Relaxed point defects in Th2YSCuO5 (P4/nmm)

Each is one defect in a periodic cell, named by the atoms that it adds and removes. Nearby atoms may have rearranged, and its site needn't be the most stable one. Unless it was free, the lattice is the bulk crystal's, which may come from another functional.

Y in place of one S atom (Cu10O50S9Th20Y11, charge +2, atomic moments summing to 0.7 μB), loosely relaxed in r2SCAN:
100
Lattice="-3.9208 -7.8416 0 -7.8416 3.9208 0 0 -3.9208 -19.4059" pbc="T T T"
Th -10.784 -6.864 -17.971
Th -6.854 -6.858 -17.97
Th -2.935 -6.868 -17.972
Th -6.859 -2.942 -17.988
Th -2.938 -2.94 -17.969
O -6.858 -8.821 -16.599
O -2.937 -8.824 -16.594
O -8.819 -6.86 -16.595
O -4.896 -6.864 -16.6
O -6.856 -4.898 -16.601
O -2.938 -4.905 -16.593
O -8.817 -2.944 -16.594
O -4.901 -2.94 -16.609
O -0.978 -2.945 -16.594
O -6.86 -0.984 -16.603
Th -4.898 -8.829 -15.172
Th -8.817 -4.903 -15.165
Th -4.897 -4.901 -15.175
Th -0.979 -4.903 -15.165
Th -4.899 -0.975 -15.176
O -6.859 -8.823 -13.781
O -8.821 -6.861 -13.771
O -4.902 -6.866 -13.791
O -10.778 -4.906 -13.775
O -6.862 -4.898 -13.771
O -2.933 -4.907 -13.768
O -8.819 -2.942 -13.753
O -4.894 -2.938 -13.794
O -0.975 -2.945 -13.77
O -6.858 -0.977 -13.779
Y -6.86 -6.867 -12.675
Y -2.953 -6.876 -12.671
Y -6.843 -2.928 -12.673
Y -2.937 -2.938 -12.675
Y -10.779 -6.863 -12.646
S -4.899 -4.903 -11.154
S -4.868 -8.812 -11.083
S -4.931 -0.995 -11.084
S -8.891 -4.971 -10.985
S -8.749 -0.913 -10.987
Cu -4.938 -6.848 -9.781
Cu -6.83 -4.859 -9.826
Cu -2.966 -4.943 -9.826
Cu -4.861 -2.961 -9.781
Cu -8.817 -2.942 -9.828
Cu -2.939 -0.984 -9.842
Cu -8.982 -6.926 -9.528
Cu -10.809 -5.106 -9.508
Cu -0.818 -2.881 -9.529
Cu -6.832 -0.781 -9.508
S -6.842 -6.862 -8.358
S -2.959 -6.783 -8.351
S -2.957 -2.942 -8.357
S -6.839 -3.022 -8.348
Y -6.861 0.979 -7.162
Y -5.069 -8.59 -6.883
Y -8.588 -4.725 -6.864
Y -9.05 -1.159 -6.865
Y -4.729 -1.214 -6.883
Y -4.898 -4.902 -6.799
O -10.783 -4.966 -5.903
O -0.901 -2.953 -5.92
O -6.855 -0.917 -5.901
O -4.977 0.99 -5.92
O -4.916 -6.823 -5.618
O -6.831 -4.888 -5.613
O -2.965 -4.917 -5.614
O -4.88 -2.981 -5.618
O -8.819 -2.942 -5.607
O -2.938 -0.982 -5.603
Th -6.864 -6.852 -4.229
Th -2.931 -2.952 -4.227
Th -10.793 -2.95 -4.227
Th -6.845 -2.935 -4.229
Th -6.86 0.982 -4.084
O -10.785 -4.909 -2.88
O -6.853 -0.973 -2.879
O -8.811 0.974 -2.883
O -4.906 0.984 -2.884
O -4.914 -6.867 -2.845
O -6.859 -4.887 -2.843
O -2.936 -4.917 -2.845
O -8.818 -2.94 -2.829
O -4.884 -2.937 -2.848
O -2.938 -0.981 -2.825
Th -8.806 -4.883 -1.384
Th -4.894 -4.901 -1.398
Th -8.839 -0.997 -1.381
Th -4.88 -0.998 -1.379
Th -0.993 -0.968 -1.38
O -4.905 -6.863 -0.018
O -6.86 -4.896 -0.019
O -2.937 -4.909 -0.015
O -8.818 -2.941 -0.011
O -4.893 -2.941 -0.018
O -6.859 -0.985 -0.034
O -2.937 -0.981 -0.009
O -8.823 0.979 -0.032
O -4.892 0.98 -0.036
O -6.858 2.944 -0.032

Y in place of one S atom (Cu10O50S9Th20Y11, charge -2, atomic moments summing to 2.3 μB), loosely relaxed in r2SCAN:
100
Lattice="-3.9208 -7.8416 0 -7.8416 3.9208 0 0 -3.9208 -19.4059" pbc="T T T"
Th -10.783 -6.863 -17.992
Th -6.855 -6.866 -18
Th -2.935 -6.864 -17.998
Th -6.861 -2.945 -18.009
Th -2.939 -2.936 -18
O -6.859 -8.823 -16.638
O -2.933 -8.825 -16.613
O -8.821 -6.866 -16.614
O -4.895 -6.869 -16.636
O -6.864 -4.905 -16.638
O -2.932 -4.899 -16.631
O -8.817 -2.943 -16.634
O -4.903 -2.937 -16.645
O -0.976 -2.939 -16.613
O -6.864 -0.983 -16.621
Th -4.894 -8.822 -15.165
Th -8.821 -4.902 -15.162
Th -4.898 -4.903 -15.19
Th -0.976 -4.903 -15.162
Th -4.903 -0.984 -15.168
O -6.859 -8.823 -13.886
O -4.897 -6.845 -13.857
O -4.9 -2.96 -13.861
O -8.82 -2.943 -13.854
O -8.831 -6.866 -13.804
O -10.774 -4.903 -13.795
O -6.852 -4.9 -13.845
O -2.946 -4.906 -13.843
O -0.966 -2.94 -13.803
O -6.864 -0.982 -13.8
Y -6.857 -6.863 -12.656
Y -2.941 -2.942 -12.656
Y -10.779 -6.864 -12.611
Y -2.944 -6.852 -12.647
Y -6.852 -2.953 -12.65
S -5.065 -8.612 -11.34
S -8.663 -4.795 -11.25
S -4.736 -1.193 -11.342
S -8.971 -1.089 -11.255
S -4.896 -4.902 -11.164
Cu -4.833 -6.869 -9.713
Cu -9.847 -5.864 -9.721
Cu -6.877 -4.968 -9.728
Cu -2.911 -4.832 -9.727
Cu -8.813 -2.933 -9.653
Cu -4.959 -2.933 -9.714
Cu -7.795 -0.023 -9.717
Cu -2.939 -0.983 -9.509
Cu -4.355 -9.457 -9.424
Cu -5.443 -0.346 -9.427
S -6.681 -6.801 -8.253
S -2.917 -6.703 -8.29
S -6.875 -3.1 -8.288
S -3.115 -3.004 -8.251
Y -6.859 0.979 -7.347
Y -5.035 -8.617 -6.782
Y -4.898 -4.902 -6.808
Y -8.613 -4.76 -6.85
Y -4.762 -1.187 -6.783
Y -9.027 -1.122 -6.847
O -10.788 -4.943 -5.77
O -0.931 -2.948 -5.77
O -6.851 -0.94 -5.772
O -4.946 0.987 -5.771
O -6.83 -4.895 -5.555
O -2.968 -4.908 -5.551
O -8.819 -2.942 -5.565
O -4.899 -6.799 -5.539
O -4.898 -3.004 -5.54
O -2.938 -0.981 -5.531
Th -6.889 -6.837 -4.239
Th -10.788 -2.964 -4.247
Th -2.91 -2.965 -4.239
Th -6.851 -2.92 -4.246
Th -6.859 0.978 -4.203
O -6.855 -0.971 -2.853
O -4.911 0.985 -2.851
O -4.912 -6.865 -2.806
O -10.785 -4.913 -2.849
O -6.865 -4.887 -2.811
O -2.931 -4.917 -2.806
O -8.821 -2.942 -2.802
O -4.883 -2.939 -2.809
O -2.938 -0.981 -2.796
O -8.808 0.973 -2.849
Th -8.81 -4.893 -1.409
Th -4.901 -4.901 -1.415
Th -8.824 -0.993 -1.408
Th -4.888 -0.992 -1.411
Th -0.99 -0.97 -1.41
O -4.899 -6.863 -0.013
O -6.861 -4.899 -0.024
O -2.934 -4.907 -0.014
O -8.822 -2.943 -0.012
O -4.893 -2.94 -0.021
O -6.86 -0.985 -0.036
O -2.937 -0.982 -0.016
O -8.821 0.979 -0.036
O -4.898 0.979 -0.038
O -6.859 2.942 -0.029

Y in place of one Cu atom (Cu9O50S10Th20Y11, charge +2), loosely relaxed in r2SCAN:
100
Lattice="-3.9208 -7.8416 0 -7.8416 3.9208 0 0 -3.9208 -19.4059" pbc="T T T"
O -8.822 -6.861 -19.402
Th -10.782 -6.865 -18.012
Th -6.86 -6.86 -18.013
Th -2.94 -6.86 -18.019
Th -6.859 -2.939 -18.015
Th -2.941 -2.941 -18.019
O -6.861 -8.82 -16.603
O -2.939 -8.823 -16.602
O -8.821 -6.861 -16.589
O -4.9 -6.862 -16.611
O -6.859 -4.899 -16.602
O -2.939 -4.901 -16.61
O -8.822 -2.945 -16.605
O -4.898 -2.937 -16.606
O -0.98 -2.94 -16.612
O -6.861 -0.982 -16.602
Th -4.901 -8.821 -15.244
Th -8.82 -4.903 -15.221
Th -4.893 -4.894 -15.241
Th -0.984 -4.907 -15.242
Th -4.901 -0.978 -15.223
O -6.859 -8.822 -13.799
O -8.821 -6.861 -13.759
O -4.88 -6.858 -13.826
O -10.783 -4.9 -13.798
O -6.855 -4.902 -13.803
O -2.938 -4.901 -13.81
O -8.819 -2.943 -13.81
O -4.9 -2.938 -13.811
O -1 -2.943 -13.827
O -6.864 -0.98 -13.803
Y -10.848 -6.861 -12.787
Y -6.794 -6.862 -12.785
Y -2.93 -6.842 -12.737
Y -2.949 -2.959 -12.737
Y -6.86 -2.94 -12.743
S -4.903 -8.818 -11.153
S -4.875 -4.86 -11.136
S -8.805 -4.754 -11.09
S -4.907 -1.123 -11.089
S -8.838 -1.024 -11.135
Cu -0.991 -3.003 -9.861
Cu -4.884 -6.791 -9.845
Y -8.818 -6.86 -9.717
Cu -2.936 -4.899 -9.702
Cu -10.951 -4.756 -9.682
Cu -6.714 -4.735 -9.718
Cu -6.997 -1.149 -9.714
Cu -2.797 -1.147 -9.705
Cu -4.839 -2.964 -9.568
Cu -8.883 -2.911 -9.571
S -6.716 -6.874 -8.32
S -2.975 -6.839 -8.278
S -2.901 -2.969 -8.275
S -7.005 0.986 -8.321
S -6.86 -2.943 -8.243
Y -4.881 -4.909 -6.674
Y -8.84 -0.971 -6.673
Y -0.98 -0.98 -6.668
Y -8.819 -4.833 -6.621
Y -4.903 -1.048 -6.624
O -4.9 0.98 -5.654
O -4.904 -6.863 -5.603
O -10.781 -4.897 -5.61
O -6.859 -4.898 -5.611
O -2.94 -4.901 -5.601
O -4.897 -2.961 -5.581
O -8.825 -2.92 -5.58
O -0.977 -2.939 -5.602
O -6.862 -0.983 -5.612
O -2.941 -0.986 -5.61
Th -6.865 -6.861 -4.193
Th -10.793 -2.935 -4.174
Th -6.861 -2.94 -4.165
Th -2.929 -2.947 -4.172
Th -6.856 0.979 -4.194
O -4.906 -6.86 -2.808
O -10.783 -4.9 -2.812
O -6.864 -4.902 -2.811
O -2.939 -4.902 -2.801
O -8.824 -2.941 -2.796
O -4.898 -2.941 -2.8
O -6.858 -0.98 -2.811
O -2.939 -0.98 -2.813
O -8.815 0.979 -2.808
O -4.9 0.98 -2.822
Th -8.822 -4.903 -1.399
Th -4.904 -4.901 -1.397
Th -8.817 -0.977 -1.396
Th -4.899 -0.98 -1.399
Th -0.98 -0.981 -1.4
O -4.899 -6.861 -0.005
O -6.862 -4.901 -0.003
O -2.94 -4.902 -0.001
O -4.901 -2.942 -0.003
O -6.86 -0.98 -0.002
O -2.94 -0.98 -0.008
O -8.82 0.981 -0.002
O -4.901 0.98 -0.008
O -6.861 2.941 -0.005

Y in place of one Cu atom (Cu9O50S10Th20Y11, charge +1, atomic moments summing to 0.6 μB), loosely relaxed in r2SCAN:
100
Lattice="-3.9208 -7.8416 0 -7.8416 3.9208 0 0 -3.9208 -19.4059" pbc="T T T"
O -2.933 -8.815 -19.403
O -8.811 -6.858 -19.401
Th -2.928 -6.85 -18.013
Th -10.769 -6.848 -18.01
Th -6.849 -6.844 -18.006
Th -6.851 -2.925 -18.011
Th -2.925 -2.919 -18.013
O -6.843 -8.796 -16.601
O -2.923 -8.802 -16.593
O -8.808 -6.835 -16.593
O -4.883 -6.835 -16.607
O -6.846 -4.878 -16.616
O -2.92 -4.878 -16.616
O -8.809 -2.921 -16.614
O -4.882 -2.909 -16.606
O -0.962 -2.912 -16.611
O -6.843 -0.958 -16.608
Th -4.884 -8.787 -15.221
Th -8.802 -4.871 -15.211
Th -4.873 -4.86 -15.23
Th -0.963 -4.874 -15.233
Th -4.879 -0.945 -15.206
O -6.811 -4.858 -13.854
O -6.849 -8.782 -13.809
O -8.798 -6.823 -13.777
O -4.851 -6.82 -13.825
O -2.913 -4.858 -13.815
O -10.766 -4.847 -13.775
O -8.799 -2.896 -13.842
O -4.868 -2.903 -13.801
O -0.996 -2.906 -13.826
O -6.845 -0.945 -13.815
Y -10.824 -6.819 -12.776
Y -6.783 -6.806 -12.778
Y -2.892 -6.781 -12.721
Y -6.835 -2.895 -12.742
Y -2.923 -2.91 -12.708
S -8.499 -4.7 -11.285
S -5.13 -8.773 -11.167
S -4.765 -4.9 -11.116
S -4.962 -1.096 -11.061
S -8.827 -1.041 -11.093
Cu -0.619 -2.916 -9.932
Cu -3.34 -8.544 -9.835
Y -9.058 -6.708 -9.775
Cu -5.184 -6.746 -9.821
Cu -6.708 -4.664 -9.826
Cu -6.994 -1.267 -9.65
Cu -2.848 -4.955 -9.635
Cu -8.965 -3.184 -9.635
Cu -4.786 -2.999 -9.615
Cu -2.98 -1.088 -9.624
S -2.968 -6.952 -8.301
S -6.885 -6.928 -8.278
S -2.886 -3.002 -8.281
S -6.839 -3.057 -8.213
S -7.012 0.676 -8.124
Y -4.906 -4.912 -6.696
Y -4.924 -1.053 -6.652
Y -8.841 -1.008 -6.669
Y -1.008 -1.027 -6.687
Y -8.816 -4.879 -6.625
O -4.913 -6.893 -5.631
O -10.797 -4.932 -5.618
O -6.864 -4.928 -5.591
O -2.96 -4.937 -5.611
O -8.836 -2.966 -5.578
O -4.904 -2.984 -5.577
O -0.996 -2.974 -5.578
O -6.871 -1.032 -5.559
O -2.952 -1.014 -5.604
O -4.909 0.953 -5.614
Th -6.866 -6.886 -4.203
Th -10.806 -2.96 -4.193
Th -6.863 -2.96 -4.165
Th -2.943 -2.967 -4.184
Th -6.866 0.957 -4.192
O -4.907 -6.872 -2.814
O -10.785 -4.915 -2.813
O -6.862 -4.919 -2.798
O -2.943 -4.919 -2.808
O -8.829 -2.952 -2.797
O -4.902 -2.951 -2.79
O -6.86 -0.993 -2.789
O -2.94 -0.996 -2.808
O -8.822 0.968 -2.797
O -4.902 0.97 -2.81
Th -8.822 -4.904 -1.397
Th -4.896 -4.907 -1.393
Th -8.82 -0.984 -1.394
Th -4.895 -0.979 -1.393
Th -0.977 -0.984 -1.398
O -4.891 -6.857 -0.004
O -6.854 -4.89 -0.002
O -4.892 -2.937 0.002
O -6.854 -0.971 -0.001
O -2.932 -0.971 -0.003
O -8.814 0.985 -0.003
O -4.891 0.986 0
O -6.856 2.95 -0.005

Cu in place of one O atom (Cu11O49S10Th20Y10, charge +1), loosely relaxed in r2SCAN:
100
Lattice="-3.9208 -7.8416 0 -7.8416 3.9208 0 0 -3.9208 -19.4059" pbc="T T T"
O -8.825 -6.853 -19.379
Th -2.941 -6.852 -18.026
Th -10.788 -6.847 -18.015
Th -6.86 -6.844 -18.022
Th -6.868 -2.932 -18.035
Th -2.937 -2.933 -18.042
O -6.868 -8.813 -16.613
O -2.94 -8.798 -16.595
O -4.912 -6.84 -16.615
O -6.871 -4.881 -16.602
O -2.931 -4.886 -16.607
O -8.824 -2.947 -16.577
O -4.899 -2.926 -16.613
O -0.975 -2.918 -16.611
O -6.866 -0.977 -16.61
O -8.827 -6.839 -16.493
Th -4.911 -0.999 -15.267
Th -4.916 -8.786 -15.223
Th -8.821 -4.864 -15.191
Th -4.885 -4.882 -15.228
Th -0.982 -4.862 -15.203
O -6.904 -8.729 -13.764
O -4.785 -6.838 -13.834
O -10.761 -4.917 -13.791
O -6.855 -4.91 -13.793
O -2.934 -4.864 -13.793
O -8.798 -2.91 -13.808
O -4.931 -2.92 -13.814
O -1.098 -2.877 -13.834
O -6.866 -0.898 -13.759
Y -2.864 -6.818 -12.667
Y -6.872 -2.893 -12.664
Y -3.016 -2.899 -12.674
Cu -8.82 -7.859 -12.596
Y -11.12 -6.702 -12.545
Y -6.529 -6.698 -12.546
S -4.914 -8.789 -11.091
S -4.838 -4.976 -11.101
S -8.803 -4.785 -11.119
S -8.839 -0.924 -11.13
S -4.92 -1.371 -10.85
Cu -8.826 -6.928 -10.002
Cu -6.91 -4.964 -9.695
Cu -10.765 -4.902 -9.742
Cu -8.814 -2.968 -9.678
Cu -4.874 -6.854 -9.577
Cu -2.841 -4.97 -9.646
Cu -0.979 -2.948 -9.617
Cu -7 -1.011 -9.64
Cu -2.871 -1.022 -9.638
Cu -4.892 -3.324 -9.437
S -6.909 -6.894 -8.364
S -6.795 0.988 -8.388
S -2.928 -6.881 -8.287
S -6.889 -2.979 -8.281
S -2.891 -2.996 -8.272
Y -8.819 -4.905 -6.751
Y -4.905 -0.983 -6.755
Y -4.898 -4.921 -6.72
Y -8.833 -0.988 -6.735
Y -0.977 -0.99 -6.742
O -4.903 -6.879 -5.634
O -10.78 -4.911 -5.64
O -6.863 -4.915 -5.633
O -2.942 -4.912 -5.617
O -8.825 -2.951 -5.624
O -4.9 -2.944 -5.638
O -0.975 -2.947 -5.637
O -6.86 -0.982 -5.645
O -2.943 -0.987 -5.645
O -4.902 0.971 -5.642
Th -6.865 -6.868 -4.237
Th -10.784 -2.949 -4.23
Th -6.861 -2.943 -4.24
Th -2.94 -2.944 -4.236
Th -6.861 0.974 -4.239
O -4.904 -6.861 -2.823
O -10.781 -4.904 -2.828
O -6.865 -4.9 -2.828
O -2.941 -4.903 -2.819
O -8.823 -2.942 -2.811
O -4.902 -2.94 -2.829
O -6.863 -0.984 -2.829
O -2.942 -0.983 -2.83
O -8.822 0.978 -2.824
O -4.901 0.981 -2.827
Th -8.825 -4.901 -1.421
Th -4.903 -4.893 -1.431
Th -8.825 -0.977 -1.428
Th -4.902 -0.978 -1.431
Th -0.978 -0.98 -1.432
O -4.897 -6.853 -0.01
O -6.862 -4.89 -0.014
O -2.943 -4.895 -0.005
O -4.907 -2.932 -0.007
O -6.865 -0.975 -0.013
O -2.938 -0.974 -0.017
O -8.824 0.984 -0.005
O -4.904 0.983 -0.015
O -6.865 2.952 -0.011

Cu in place of one O atom (Cu11O49S10Th20Y10, charge +3), loosely relaxed in r2SCAN:
100
Lattice="-3.9208 -7.8416 0 -7.8416 3.9208 0 0 -3.9208 -19.4059" pbc="T T T"
O -8.82 -6.86 -19.382
Th -10.786 -6.858 -18.071
Th -6.855 -6.861 -18.07
Th -2.946 -6.853 -18.098
Th -6.86 -2.939 -18.105
Th -2.933 -2.944 -18.098
O -6.861 -4.882 -16.652
O -6.859 -0.996 -16.652
O -6.861 -8.843 -16.641
O -2.939 -8.797 -16.642
O -4.917 -6.867 -16.64
O -2.939 -4.899 -16.643
O -8.826 -2.93 -16.644
O -4.894 -2.947 -16.644
O -0.962 -2.934 -16.642
O -8.821 -6.859 -16.454
Th -4.899 -8.823 -15.308
Th -4.887 -4.933 -15.289
Th -0.992 -4.866 -15.288
Th -8.804 -4.82 -15.332
Th -4.918 -1.057 -15.331
O -4.711 -6.923 -13.865
O -4.976 -2.97 -13.887
O -8.747 -2.911 -13.885
O -1.169 -2.88 -13.866
O -6.991 -8.643 -13.817
O -10.653 -5.079 -13.819
O -6.913 -5.077 -13.824
O -2.94 -4.901 -13.841
O -6.807 -0.803 -13.821
Y -2.803 -6.859 -12.739
Y -6.862 -2.941 -12.741
Y -3.076 -2.938 -12.741
Y -6.442 -6.873 -12.627
Y -7.28 0.997 -12.627
S -4.892 -4.863 -11.17
S -8.786 -4.755 -11.195
S -4.945 -1.18 -11.184
S -8.83 -1.035 -11.171
S -4.907 -8.829 -11.143
Cu -8.824 -6.891 -11.117
Cu -4.742 -6.855 -9.88
Cu -1.153 -2.962 -9.882
Cu -10.576 -4.905 -9.711
Cu -6.995 -4.928 -9.694
Cu -2.948 -4.907 -9.702
Cu -6.746 -0.964 -9.695
Cu -3.133 -0.986 -9.722
Cu -4.929 -3.111 -9.545
Cu -8.805 -2.77 -9.546
Cu -8.827 -6.848 -8.779
S -6.694 -6.885 -8.414
S -2.958 -6.875 -8.359
S -2.928 -2.944 -8.357
S -7.038 0.985 -8.415
S -6.868 -2.953 -8.323
Y -4.891 -4.911 -6.731
Y -8.817 -4.83 -6.677
Y -8.828 -0.963 -6.732
Y -4.901 -1.041 -6.68
Y -0.977 -0.976 -6.742
O -4.902 -6.864 -5.653
O -10.784 -4.889 -5.657
O -2.938 -4.9 -5.657
O -0.976 -2.933 -5.654
O -6.86 -0.98 -5.652
O -2.934 -0.986 -5.659
O -4.899 0.984 -5.676
O -6.859 -4.897 -5.649
O -4.897 -2.969 -5.629
O -8.823 -2.906 -5.621
Th -6.864 -6.861 -4.252
Th -6.857 0.985 -4.252
Th -10.794 -2.93 -4.234
Th -6.857 -2.937 -4.223
Th -2.928 -2.945 -4.238
O -10.781 -4.896 -2.853
O -2.938 -0.979 -2.856
O -4.9 0.985 -2.854
O -4.905 -6.855 -2.844
O -6.863 -4.899 -2.846
O -2.938 -4.898 -2.844
O -8.822 -2.938 -2.821
O -4.896 -2.938 -2.839
O -6.859 -0.976 -2.849
O -8.815 0.979 -2.845
Th -8.821 -4.899 -1.457
Th -4.902 -4.897 -1.456
Th -8.82 -0.979 -1.453
Th -4.899 -0.979 -1.466
Th -0.977 -0.976 -1.467
O -2.938 -0.977 -0.05
O -4.89 -6.859 -0.032
O -6.86 -4.896 -0.037
O -2.94 -4.902 -0.037
O -4.91 -2.937 -0.029
O -6.861 -0.985 -0.043
O -8.821 0.983 -0.043
O -4.898 0.982 -0.045
O -6.859 2.95 -0.044

Cu in place of one O atom (Cu11O49S10Th20Y10, charge -1), loosely relaxed in r2SCAN:
100
Lattice="-3.9208 -7.8416 0 -7.8416 3.9208 0 0 -3.9208 -19.4059" pbc="T T T"
O -8.833 -6.875 -19.375
Th -10.805 -6.863 -18.017
Th -6.885 -6.857 -18.016
Th -2.967 -6.86 -18.048
Th -6.883 -2.927 -18.035
Th -2.968 -2.933 -18.037
O -4.947 -6.842 -16.667
O -6.916 -8.81 -16.622
O -2.982 -8.797 -16.638
O -6.907 -4.875 -16.648
O -2.991 -4.884 -16.646
O -8.861 -2.935 -16.646
O -4.936 -2.903 -16.622
O -1.013 -2.908 -16.638
O -6.9 -0.968 -16.64
O -8.863 -6.838 -16.483
Th -4.97 -8.792 -15.227
Th -4.935 -4.875 -15.249
Th -8.88 -4.827 -15.244
Th -1.056 -4.84 -15.229
Th -4.967 -0.976 -15.174
O -4.832 -6.853 -13.941
O -10.79 -4.968 -13.858
O -6.948 -4.897 -13.862
O -8.923 -2.871 -13.931
O -5.006 -2.922 -13.871
O -1.167 -2.868 -13.855
O -6.976 -0.873 -13.871
O -6.961 -8.722 -13.807
O -3.012 -4.827 -13.842
Y -2.964 -6.824 -12.703
Y -7.008 -2.895 -12.739
Y -3.11 -2.905 -12.667
Y -11.111 -6.754 -12.604
Y -6.623 -6.704 -12.633
Cu -4.845 -0.117 -11.813
S -4.728 -5.171 -11.162
S -4.947 -8.761 -11.116
S -8.967 -4.275 -11.144
S -8.853 -0.799 -11.135
S -5.314 -2.007 -10.879
Cu -8.858 -6.276 -10.178
Cu -7.009 -7.747 -10.078
Cu -6.812 -0.518 -9.954
Cu -1.304 -2.779 -9.883
Cu -10.905 -4.896 -9.707
Cu -2.914 -4.932 -9.657
Cu -6.604 -5.176 -9.641
Cu -8.627 -2.582 -9.572
Cu -4.685 -6.863 -9.506
Cu -4.806 -3.235 -9.101
S -6.627 1.053 -8.371
S -2.788 -6.885 -8.208
S -6.907 -3.295 -8.227
S -2.783 -3.07 -8.182
S -6.543 -7.041 -7.995
Y -8.73 -4.982 -6.762
Y -4.81 -1.037 -6.758
Y -4.856 -5.029 -6.689
Y -8.814 -1.057 -6.742
Y -0.918 -1.043 -6.729
O -6.799 -1.04 -5.68
O -10.707 -4.976 -5.614
O -2.886 -4.975 -5.563
O -8.768 -3.005 -5.589
O -4.853 -2.998 -5.62
O -2.892 -1.065 -5.571
O -8.761 0.903 -5.614
O -4.84 0.895 -5.609
O -4.818 -6.963 -5.512
O -6.806 -4.986 -5.541
Th -6.816 -2.991 -4.255
Th -6.818 0.92 -4.261
Th -6.82 -6.929 -4.213
Th -10.726 -3.011 -4.216
Th -2.902 -3 -4.234
O -4.871 -6.904 -2.776
O -10.756 -4.956 -2.814
O -6.84 -4.944 -2.795
O -2.916 -4.949 -2.796
O -8.781 -2.98 -2.787
O -4.874 -2.982 -2.821
O -6.839 -1.024 -2.84
O -2.92 -1.033 -2.798
O -8.79 0.938 -2.819
O -4.875 0.941 -2.812
Th -8.81 -4.931 -1.426
Th -4.892 -4.929 -1.428
Th -8.812 -1.003 -1.429
Th -4.894 -1.01 -1.438
Th -0.97 -1.011 -1.426
O -4.907 -6.875 0
O -6.867 -4.907 -0.007
O -2.942 -4.913 -0.014
O -4.922 -2.955 -0.024
O -6.865 -0.991 -0.029
O -2.949 -0.988 -0.022
O -8.83 0.964 -0.023
O -4.913 0.965 -0.019
O -6.863 2.938 -0.022

Cu in place of one O atom (Cu11O49S10Th20Y10, charge +2, atomic moments summing to 0.5 μB), loosely relaxed in r2SCAN:
100
Lattice="-3.9208 -7.8416 0 -7.8416 3.9208 0 0 -3.9208 -19.4059" pbc="T T T"
O -8.821 -6.86 -19.401
Th -10.782 -6.862 -18.06
Th -6.859 -6.859 -18.06
Th -2.94 -6.863 -18.078
Th -6.86 -2.939 -18.074
Th -2.94 -2.937 -18.079
O -6.865 -8.83 -16.64
O -2.935 -8.813 -16.64
O -4.91 -6.86 -16.649
O -6.862 -4.889 -16.641
O -2.939 -4.9 -16.646
O -8.825 -2.959 -16.626
O -4.896 -2.921 -16.626
O -0.97 -2.942 -16.649
O -6.859 -0.99 -16.641
O -8.821 -6.861 -16.509
Th -4.9 -8.822 -15.3
Th -8.812 -4.87 -15.269
Th -4.887 -4.905 -15.281
Th -0.992 -4.896 -15.279
Th -4.91 -1.011 -15.269
O -4.748 -6.892 -13.884
O -4.945 -2.951 -13.866
O -8.777 -2.933 -13.864
O -1.131 -2.911 -13.883
O -6.92 -8.717 -13.831
O -10.722 -5.008 -13.83
O -6.87 -4.996 -13.825
O -2.94 -4.901 -13.836
O -6.851 -0.886 -13.824
Y -6.511 -6.865 -12.675
Y -2.84 -6.862 -12.732
Y -6.86 -2.941 -12.731
Y -3.041 -2.94 -12.732
Y -7.209 0.986 -12.674
Cu -8.818 -6.883 -11.253
S -4.904 -8.83 -11.166
S -4.902 -4.886 -11.158
S -8.825 -1.013 -11.161
S -8.793 -4.719 -11.144
S -4.931 -1.2 -11.139
Cu -4.759 -6.877 -9.875
Cu -1.134 -2.942 -9.881
Cu -10.619 -4.9 -9.705
Cu -6.958 -4.911 -9.685
Cu -2.946 -4.906 -9.734
Cu -6.775 -0.965 -9.697
Cu -3.09 -0.976 -9.717
Cu -8.809 -2.793 -9.55
Cu -4.919 -3.095 -9.546
Cu -8.826 -6.847 -8.891
S -6.705 -6.879 -8.392
S -7.026 0.988 -8.396
S -2.968 -6.86 -8.343
S -2.915 -2.952 -8.344
S -6.865 -2.942 -8.301
Y -0.979 -0.978 -6.753
Y -4.891 -4.91 -6.744
Y -8.818 -4.845 -6.698
Y -8.831 -0.965 -6.744
Y -4.904 -1.028 -6.703
O -4.901 -6.865 -5.652
O -10.785 -4.893 -5.658
O -6.859 -4.9 -5.65
O -2.94 -4.899 -5.653
O -0.979 -2.933 -5.652
O -6.861 -0.978 -5.652
O -2.937 -0.985 -5.661
O -4.901 0.983 -5.671
O -4.897 -2.962 -5.636
O -8.825 -2.913 -5.629
Th -6.863 -6.862 -4.249
Th -10.791 -2.934 -4.235
Th -6.859 -2.938 -4.229
Th -2.931 -2.942 -4.237
Th -6.859 0.984 -4.25
O -10.78 -4.898 -2.851
O -2.939 -0.979 -2.854
O -4.901 0.985 -2.852
O -4.904 -6.857 -2.846
O -6.864 -4.899 -2.848
O -2.938 -4.899 -2.846
O -8.822 -2.939 -2.829
O -4.899 -2.939 -2.843
O -6.861 -0.978 -2.849
O -8.816 0.977 -2.844
Th -4.902 -4.899 -1.451
Th -4.9 -0.978 -1.458
Th -0.979 -0.978 -1.459
Th -8.822 -4.899 -1.448
Th -8.82 -0.98 -1.445
O -4.895 -6.861 -0.035
O -6.86 -4.897 -0.039
O -2.941 -4.902 -0.039
O -4.905 -2.937 -0.034
O -6.86 -0.981 -0.04
O -2.939 -0.979 -0.047
O -8.819 0.983 -0.037
O -4.902 0.981 -0.039
O -6.861 2.945 -0.041
